Relaxed structures from a DFT study of interstitial O next to interstitial O in HfZrO4 (Pc); polar orthorhombic phase, Hf and Zr in alternate (001) planes

They can include metastable forms, forms that only their symmetry keeps from distorting, and reference structures, such as a clean host or a free molecule. Many lattices were held, and may come from another functional. Learned potentials proposed many of the starting structures, and made any amorphous part.

A supercell with the defect (24 Hf, 98 O and 24 Zr atoms, charge -1, net moment 1 μB), relaxed in HSE06:
146
Lattice="-5.2731 -10.1022 5.0861 -5.25 5.0511 -10.1482 5.2808 -5.0511 -10.1641" pbc="T T T"
Zr -0.115 -1.164 -17.773
O -1.449 -4.911 -16.452
O -1.376 0.17 -16.487
O -0.717 -2.221 -15.97
Hf -2.551 -6.304 -15.159
Hf 0.173 -3.9 -15.229
Hf -2.421 -1.171 -15.215
O -4.56 -7.338 -14.175
O -3.823 -0.199 -13.951
O -1.179 0.209 -13.989
O -3.732 -5.057 -13.925
O -1.154 -4.901 -13.939
O 0.693 -2.87 -13.467
O -4.555 -2.857 -13.364
O -1.903 -2.153 -13.436
O -1.986 -7.224 -13.323
Zr -0.12 -6.23 -12.673
Zr 2.486 -3.832 -12.717
Zr -0.132 -1.163 -12.721
Zr -2.78 1.194 -12.683
Zr -2.745 -8.945 -12.582
Zr -5.272 -6.203 -12.552
Zr -2.706 -3.822 -12.643
O -4.683 -8.165 -12.347
O 3.836 -4.893 -11.453
O -3.957 -10.405 -11.398
O -1.347 -9.933 -11.432
O -3.921 -5.253 -11.353
O 1.248 -5.223 -11.411
O -1.344 -4.843 -11.383
O -4.021 -0.176 -11.398
O -1.391 0.195 -11.427
O 1.838 -2.789 -10.998
O -0.724 -2.183 -10.874
O -0.665 -7.222 -10.839
O -3.337 -2.844 -10.835
O -5.948 -2.165 -10.826
O -3.335 2.192 -10.84
O -3.13 -8.05 -10.501
O -5.862 -7.058 -10.487
Hf -2.441 -11.303 -10.185
Hf -5.022 -8.883 -10.18
Hf 0.214 -8.927 -10.156
Hf 0.208 -3.859 -10.151
Hf -2.383 -6.213 -10.084
Hf 2.828 -6.238 -10.148
Hf -5.06 -3.856 -10.116
Hf -2.436 -1.149 -10.14
Hf -5.074 1.179 -10.138
O -3.845 -10.306 -8.908
O -1.189 -9.921 -8.936
O -3.821 -5.223 -8.86
O 1.439 -5.244 -8.893
O -1.179 -4.858 -8.87
O 4.126 -4.934 -8.936
O -6.478 -4.83 -8.879
O -3.823 -0.168 -8.873
O -6.443 0.19 -8.854
O -1.182 0.189 -8.909
O -1.938 -12.276 -8.429
O -7.183 -2.178 -8.36
O -4.545 2.217 -8.362
O 0.699 -7.931 -8.34
O 3.334 -7.24 -8.344
O -4.567 -2.872 -8.303
O 0.69 -2.901 -8.284
O -1.93 -2.168 -8.337
O -4.598 -7.964 -8.237
O -7.266 -7.161 -8.229
O -1.915 -7.155 -8.237
Zr -0.137 -11.284 -7.674
Zr -2.797 -8.888 -7.697
Zr -8.053 -3.882 -7.658
Zr 2.49 -8.918 -7.579
Zr -5.436 -6.233 -7.619
Zr -0.136 -6.245 -7.586
Zr -2.783 -3.864 -7.582
Zr -5.454 -1.191 -7.567
Zr -0.149 -1.187 -7.63
Zr -2.786 1.193 -7.608
Zr 2.433 -3.934 -7.518
O -4.037 -10.244 -6.389
O -1.389 -9.851 -6.415
O -9.327 -5.254 -6.358
O -1.403 0.165 -6.363
O 1.18 -10.302 -6.299
O -4.045 -5.24 -6.327
O 1.228 -5.234 -6.319
O -6.681 -4.863 -6.334
O -1.404 -4.857 -6.311
O -4.06 -0.198 -6.328
O -0.834 -12.369 -6.069
O -8.625 -2.866 -5.97
O -3.324 -7.925 -5.777
O 1.903 -7.889 -5.795
O -5.977 -7.217 -5.753
O -3.357 -2.855 -5.777
O -0.704 -2.188 -5.78
O -3.344 2.141 -5.792
O -0.684 -7.216 -5.743
O -6.025 -2.205 -5.728
O 1.934 -2.93 -5.626
Hf -2.476 -11.181 -5.272
Hf 0.123 -13.987 -5.197
Hf -5.079 -8.901 -5.09
Hf -7.726 -6.2 -5.064
Hf -2.444 -6.246 -5.07
Hf -5.095 -3.884 -5.068
Hf -2.452 -1.168 -5.078
Hf 0.189 -8.918 -5.034
Hf 0.159 -3.874 -5.031
O -3.816 -10.328 -3.868
O -1.196 -10.043 -3.866
O -2.038 -12.619 -3.822
O -3.824 -5.246 -3.804
O -9.083 -5.084 -3.829
O -6.449 -4.88 -3.81
O -1.214 -4.886 -3.787
O -3.819 -0.183 -3.805
O -1.196 0.18 -3.84
O -4.555 -7.959 -3.275
O -1.919 -7.27 -3.272
O -7.214 -7.208 -3.258
O -1.95 -2.188 -3.287
O -4.586 -2.888 -3.248
O 0.652 -2.915 -3.212
Zr -2.76 -8.975 -2.568
Zr -5.402 -6.253 -2.55
Zr -0.18 -1.199 -2.557
O -1.971 -12.136 -2.475
Zr -0.152 -6.235 -2.513
Zr -2.791 -3.878 -2.528
O -4.017 -10.304 -1.289
O -1.327 -9.85 -1.262
O -4.038 -5.25 -1.251
O -1.42 -4.868 -1.239
O -3.332 -7.926 -0.755
O -5.991 -7.273 -0.765
O -3.349 -2.862 -0.722
O -0.732 -2.205 -0.726
Hf -2.44 -11.277 0.025
Hf -5.08 -8.938 -0.035
Hf -2.453 -6.246 0.008
O -3.867 -10.306 1.236
O -3.815 -5.213 1.273
O -4.557 -7.906 1.7
